Relaxed surfaces of BiAsGa2 (I-42d)

Miller indices refer to the conventional cell with roughly a = 6.0 Å, c = 11.9 Å. A slab's termination, or an adsorbate's site, needn't be the most stable one. Unless it was free, the lattice is the bulk crystal's, which may come from another functional.

A (102) slab (10 As, 10 Bi and 20 Ga atoms), relaxed in r2SCAN+rVV10:
40
Lattice="5.99 0 0 0 16.8624 0 0 0 23.1873" pbc="T T F"
Bi 0.123 0.004 7
Bi 0.033 12.565 6.978
As 0.033 8.419 7.238
As 0.131 4.29 7.275
Ga 4.856 2.288 7.765
Ga 4.962 6.323 7.875
Ga 4.663 14.758 7.856
Ga 4.77 10.364 7.961
Ga 1.321 8.569 9.344
Ga 1.534 12.586 9.29
Bi 2.832 2.09 9.499
Ga 1.141 4.224 9.534
Bi 2.845 6.331 9.515
As 2.859 10.5 9.484
As 2.849 14.698 9.475
Ga 1.335 16.668 9.471
Ga 4.376 14.828 11.435
Bi 5.914 12.585 11.503
As 5.873 16.811 11.508
Ga 4.583 2.068 11.594
Ga 4.161 10.499 11.594
As 5.873 4.187 11.679
Bi 5.914 8.413 11.684
Ga 4.376 6.17 11.753
Bi 2.832 2.046 13.688
Ga 1.335 4.33 13.716
As 2.849 6.3 13.713
As 2.859 10.498 13.703
Bi 2.845 14.667 13.673
Ga 1.141 16.774 13.653
Ga 1.321 12.429 13.843
Ga 1.534 8.412 13.897
Ga 4.77 10.634 15.227
Ga 4.663 6.241 15.331
Ga 4.962 14.675 15.312
Ga 4.856 1.847 15.423
As 0.033 12.579 15.949
As 0.131 16.708 15.912
Bi 0.123 4.131 16.188
Bi 0.033 8.433 16.21

A (110) slab (6 As, 6 Bi and 12 Ga atoms), relaxed in r2SCAN+rVV10:
24
Lattice="7.2901 0 0 -2.3684 6.8947 0 0 0 25.3467" pbc="T T F"
Bi 2.562 3.336 7.006
As -2.33 6.892 7.206
Ga 2.847 5.896 7.824
Ga 0.201 2.324 7.938
Ga -1.313 5.98 9.26
Ga 3.617 2.809 9.494
As 6.009 3.514 9.477
Bi 3.548 0.085 9.616
Ga 0.022 2.755 11.471
As 2.379 3.51 11.534
Bi 7.229 0.03 11.59
Ga 2.332 5.964 11.864
Ga 3.516 2.517 13.482
As 3.563 0.062 13.813
Bi 6.045 3.477 13.756
Ga -1.163 6.203 13.875
Bi 2.364 3.532 15.731
As 7.194 0.067 15.87
Ga 2.433 6.257 15.853
Ga -0.129 2.532 16.087
Ga -0.984 5.771 17.409
Ga 4.031 2.449 17.523
As -1.145 3.445 18.141
Bi 1.378 6.783 18.34

A (312) slab (12 As, 12 Bi and 24 Ga atoms), relaxed in r2SCAN+rVV10 with the first 23 atoms held:
48
Lattice="7.2901 0 0 -2.5533 16.1835 0 0 0 25.8014" pbc="T T F"
As 1.184 1.829 10.839
Bi 2.368 5.875 10.839
Bi 3.553 9.921 10.839
As 4.737 13.966 10.839
Ga 6.123 2.538 11.1
Ga -0.156 6.79 11.227
Ga 2.386 14.519 11.354
Ga 1.028 10.68 11.48
Bi 4.829 0.72 12.643
Bi 6.013 4.766 12.643
As -0.092 8.812 12.643
As 1.092 12.858 12.643
Ga -1.259 13.567 12.904
Ga 2.305 1.636 13.031
Ga 4.846 9.365 13.158
Ga 3.489 5.526 13.285
As 2.368 3.658 14.448
As 3.553 7.703 14.448
Bi 4.737 11.749 14.448
Bi -1.369 15.795 14.448
Ga 1.201 8.412 14.709
Ga 2.213 12.665 14.836
Ga 0.017 4.211 14.962
Bi 0.315 0.45 7.005
Bi 1.033 3.418 6.991
Ga 5.155 0.613 8.057
Ga 6.248 4.502 8.353
As -0.98 6.939 8.836
Bi 0.391 11.573 8.792
As 4.646 2.812 9.078
Bi 0.956 14.727 9.063
Ga 2.27 3.482 9.439
Ga -1.519 15.885 9.597
Ga 4.188 7.494 9.751
Ga 5.257 11.827 9.865
Ga 6.034 0.482 15.097
Ga 3.635 2.114 16.156
As 2.356 14.757 16.153
Bi 1.171 10.664 16.275
As 6.07 2.522 16.404
Ga 5.157 8.01 16.367
Bi 0.162 6.558 16.457
Ga 0.124 15.719 16.712
Ga -1.206 11.747 16.937
Ga 3.935 13.662 17.664
Ga 3.325 11.226 17.809
As 5.128 9.712 18.147
As -1.04 13.97 18.189

A (321) slab (14 As, 14 Bi and 28 Ga atoms), relaxed in r2SCAN+rVV10 with the first 22 atoms held:
56
Lattice="7.2901 0 0 2.276 17.7494 0 0 0 26.7096" pbc="T T F"
As 1.184 2.842 11.343
Ga 4.846 10.727 11.253
Ga 6.123 3.597 11.375
Bi 4.737 13.391 11.754
Ga 2.213 14.381 11.844
Bi 6.013 6.19 12.166
Ga 3.489 7.109 12.545
As 2.276 16.739 12.577
Ga 7.215 17.422 12.898
As 3.553 9.538 12.988
Ga 8.492 10.293 13.021
Bi 4.829 2.337 13.4
Ga 2.305 3.327 13.49
Bi 8.382 12.886 13.811
As 2.368 5.685 14.222
Ga 5.858 13.805 14.19
Ga 7.307 6.368 14.544
As 5.921 16.233 14.634
Ga 3.57 16.988 14.666
Bi 7.198 9.032 15.045
Ga 4.673 10.023 15.135
Bi 1.184 1.832 15.456
Bi 1.056 3.258 7.178
As 6.205 7.218 7.877
Bi 0.311 0.422 8.053
Ga 6.301 4.79 8.12
Bi 3.862 10.752 8.645
Ga 4.089 8.063 8.685
Ga 5.246 1.087 9.054
As 4.697 3.415 9.319
Ga 2.279 3.985 9.501
As 8.698 13.956 9.502
Ga 8.751 11.499 9.686
Bi 2.335 6.635 10.118
Ga 7.13 7.673 10.133
Ga 6.541 14.624 10.221
Bi 5.877 17.235 10.48
Ga 0.957 0.451 10.774
As 7.213 10.032 10.9
Ga 5.952 2.713 15.894
As 4.685 12.414 15.863
As 5.996 5.161 16.285
Ga 2.285 13.186 16.266
Ga 3.594 5.837 16.384
Ga 7.437 17.02 16.419
Bi 2.529 15.837 16.947
Bi 3.539 8.477 17.03
Ga 2.879 2.467 17.411
Ga 8.421 9.557 17.531
Ga 6.231 11.646 17.62
As 4.987 1.346 17.701
Ga 7.483 5.967 18.067
As 8.546 11.956 18.132
Ga 5.607 9.372 18.462
Bi 2.573 4.794 18.723
As 7.425 8.066 19.293

A (116) slab (12 As, 12 Bi and 24 Ga atoms), relaxed in r2SCAN+rVV10 with the first 16 atoms held:
48
Lattice="8.4711 0 0 0 14.0237 0 0 0 23.9314" pbc="T T F"
Bi 0 6.348 10.814
As 4.236 6.348 10.814
Bi 2.118 13.36 10.814
As 6.353 13.36 10.814
Ga 1.969 2.018 11.199
Ga 0.149 9.03 11.199
Ga 6.502 1.748 11.325
Ga 4.087 8.76 11.325
As 0 2.51 12.606
Bi 4.236 2.51 12.606
As 2.118 9.522 12.606
Bi 6.353 9.522 12.606
Ga 4.384 5.192 12.991
Ga 6.204 12.204 12.991
Ga 8.322 4.922 13.117
Ga 2.267 11.934 13.117
Bi 1.285 6.827 6.95
Bi 0.832 13.839 6.95
As 6.929 6.969 7.122
As 3.66 13.981 7.122
Ga 0.221 2.198 8.016
Ga 1.897 9.21 8.016
Ga 4.01 2.065 8.161
Ga 6.579 9.077 8.161
Bi 6.354 3.206 8.947
Bi 4.235 10.218 8.947
As 2.121 3.309 9.059
As 8.468 10.321 9.059
Ga 6.265 6.005 9.345
Ga 4.324 13.017 9.345
Ga 2.21 5.79 9.418
Ga 8.378 12.802 9.418
As 6.351 5.688 14.351
Bi 2.061 5.805 14.375
As 4.238 12.7 14.351
Bi 0.057 12.817 14.375
Ga 0.201 1.503 14.892
Ga 1.917 8.514 14.892
Ga 4.242 1.085 15.058
Ga 6.347 8.097 15.058
Ga 3.034 3.838 15.916
Ga 5.51 3.947 15.891
Ga 7.555 10.85 15.916
Ga 5.079 10.959 15.891
As 2.185 1.648 16.32
As 8.404 8.66 16.32
Bi 6.537 1.598 16.585
Bi 4.051 8.61 16.585

A (211) slab (8 As, 8 Bi and 16 Ga atoms), relaxed in r2SCAN+rVV10 with the first 13 atoms held:
32
Lattice="7.2901 0 0 -0.0924 11.1757 0 0 0 24.6774" pbc="T T F"
Ga 1.121 0.051 10.353
Bi 2.368 6.38 10.496
Ga 7.134 7.346 10.731
As 1.184 2.388 11.15
Ga 6.123 3.129 11.292
As 7.198 9.57 11.803
Ga 4.846 10.199 12.221
Bi 6.013 5.578 12.456
Ga 3.489 6.431 12.966
Bi 4.829 1.585 13.109
Ga 2.305 2.551 13.344
As 3.553 8.768 13.763
Ga 1.201 9.51 13.905
Bi 1.118 3.366 7.094
Bi 0.399 0.438 7.632
Ga 6.371 4.754 8.227
As 6.372 7.21 8.329
Ga 5.32 1.02 8.628
Ga 4.205 7.774 9.133
As 4.717 3.274 9.215
Ga 2.291 3.814 9.516
Bi 3.608 10.346 9.773
As 2.324 4.817 14.416
Ga 7.218 5.527 14.922
Bi 1.181 0.783 15.022
Ga 6.043 1.743 15.644
Ga 5.087 9.306 15.639
Bi 0.167 8.039 15.999
Ga 3.866 3.825 16.054
Ga 3.249 1.456 16.567
As 6.189 4.029 16.576
As 5.057 0.021 17.17

A (112) slab (6 As, 6 Bi and 12 Ga atoms), relaxed in r2SCAN+rVV10 with the first 12 atoms held:
24
Lattice="7.2901 0 0 0 8.4711 0 0 0 24.802" pbc="T T F"
Ga 1.248 2.267 10.677
Ga 4.893 8.322 10.677
Ga 4.72 4.384 10.92
Ga 1.075 6.204 10.92
Bi 2.368 0 11.66
Bi 6.013 2.118 11.66
As 2.368 4.236 11.66
As 6.013 6.353 11.66
Ga 2.432 4.087 14.125
Ga 6.077 6.502 14.125
Ga 2.259 0.149 14.367
Ga 5.904 1.969 14.367
Ga 0.112 0.109 8.141
Bi 0.946 6.029 8.106
Ga 3.632 6.361 8.079
As 4.863 0.024 8.184
Ga 3.452 2.076 8.152
As 1.045 2.348 8.178
Bi 5.196 4.166 8.167
As 7.214 8.457 15.121
As 3.533 2.126 15.218
Bi 7.216 4.253 15.22
Bi 3.539 6.347 15.255
Ga 0.993 6.563 16.523

A (001) slab (6 As, 6 Bi and 12 Ga atoms), relaxed in r2SCAN+rVV10:
24
Lattice="5.99 0 0 0 5.99 0 0 0 32.2604" pbc="T T F"
Bi 5.765 0.246 8.443
Ga 1.529 4.313 8.461
As 3.241 2.781 8.718
Ga 1.651 1.479 10.169
Ga 4.358 4.51 10.178
As 2.979 5.981 11.649
Bi 5.989 2.993 11.728
Ga 4.442 1.285 13.157
Ga 1.523 4.701 13.171
As 5.979 0.002 14.623
Bi 2.988 2.993 14.676
Ga 1.251 1.497 16.13
Ga 4.721 4.492 16.13
Bi 2.988 0.001 17.584
As 5.979 2.993 17.637
Ga 4.442 1.71 19.103
Ga 1.523 4.284 19.089
Bi 5.989 0.002 20.533
As 2.979 3.004 20.611
Ga 1.651 1.516 22.091
Ga 4.358 4.475 22.082
As 3.241 0.214 23.542
Bi 5.765 2.749 23.817
Ga 1.529 4.672 23.8

A (101) slab (12 As, 12 Bi and 24 Ga atoms), relaxed in r2SCAN+rVV10 with the first 22 atoms held:
48
Lattice="5.99 0 0 0 13.293 0 0 0 30.5021" pbc="T T F"
Ga 1.497 6.041 11.721
Ga 4.492 12.688 11.721
Bi 2.995 3.947 12.577
Bi 0 10.594 12.577
Ga 1.287 1.948 13.246
Ga 4.282 8.595 13.246
Bi 0 6.596 13.914
Bi 2.995 13.242 13.914
Ga 4.492 4.502 14.771
Ga 1.497 11.148 14.771
As 0 2.598 15.251
As 2.995 9.244 15.251
Ga 4.703 0.599 15.919
Ga 1.708 7.245 15.919
As 2.995 5.246 16.588
As 0 11.893 16.588
Ga 1.497 3.342 17.068
Ga 4.492 9.989 17.068
Bi 2.995 1.248 17.925
Bi 0 7.895 17.925
Ga 4.282 5.896 18.593
Ga 1.287 12.542 18.593
Bi 5.56 0.498 7.258
Ga 0.593 3.787 7.648
Bi 0.165 9.23 8.229
Bi 3.401 2.457 8.274
Ga 4.727 11.541 8.478
Ga 1.49 0.684 9.335
Ga 4.864 7.399 9.748
As 0.072 5.266 9.849
As 2.862 11.958 9.953
Ga 1.615 9.886 10.498
Ga 4.68 3.281 10.556
As 2.986 7.946 11.226
As 0.023 1.321 11.256
Bi 2.999 10.478 19.212
Bi 5.981 3.904 19.293
Ga 1.51 8.382 20.146
Ga 4.411 1.86 20.153
As 5.864 13.216 20.547
As 3.149 6.573 20.728
Ga 2.094 4.371 20.933
Ga 4.692 11.156 21.252
Ga 1.835 0.408 21.924
As 0.498 9.583 22.084
As 3.109 2.494 22.156
Ga 4.166 8.413 22.788
Bi 2.514 11.33 23.154

A (314) slab (14 As, 14 Bi and 28 Ga atoms), relaxed in r2SCAN+rVV10 with the first 20 atoms held:
56
Lattice="7.2901 0 0 -2.3684 18.2913 0 0 0 25.4673" pbc="T T F"
Ga 6.169 2.47 10.997
Bi 0 0 11.053
As 2.461 9.146 11.053
Ga 1.167 11.248 11.109
Ga 4.985 13.301 11.683
Bi 3.645 1.962 11.851
As -1.184 11.107 11.851
Ga 2.351 4.34 12.02
As 0 3.923 12.649
Bi 2.461 13.069 12.649
Ga 1.34 15.539 12.593
Ga 5.996 6.026 12.706
Ga 2.524 8.079 13.279
As 3.645 5.885 13.448
Bi -1.184 15.03 13.448
Ga 4.812 17.409 13.616
Bi 0 7.846 14.246
Ga -1.121 10.316 14.19
As 2.461 16.992 14.246
Ga 3.535 0.803 14.302
As 2.533 0.767 7.641
Bi 5.355 10.595 7.724
Ga 4.992 0.549 8.066
Ga 1.428 2.765 8.331
Bi 0.968 12.064 8.435
Ga 3.739 12.564 8.441
As 6.258 2.803 8.469
Ga 5.256 4.965 8.904
Bi 2.566 5.032 9.294
Ga -0.063 14.413 9.309
As 4.79 14.564 9.368
Ga 3.472 16.734 9.369
Ga 1.362 7.388 9.828
Ga 2.487 0.21 10.06
Bi 6.017 7.205 10.176
Ga 4.767 9.771 10.221
As 1.207 16.301 10.255
As 1.184 0.717 14.927
Ga 0.056 2.923 14.945
Bi 3.605 9.969 15.053
Ga 2.372 12.506 15.317
As -0.091 12.018 15.738
Ga 3.587 5.075 15.926
Bi 4.87 2.439 15.976
Ga -1.554 14.23 16.097
Ga 2.353 16.129 16.561
Ga -0.135 6.734 16.76
Bi 1.193 4.348 16.967
As 3.468 13.913 16.964
Ga -1.647 17.821 17.011
Ga 3.364 8.198 17.087
Ga 0.586 10.193 17.074
As 4.843 6.391 17.598
Bi -0.087 15.762 17.834
Bi 5.596 0.184 17.99
As 1.214 8.316 18.291
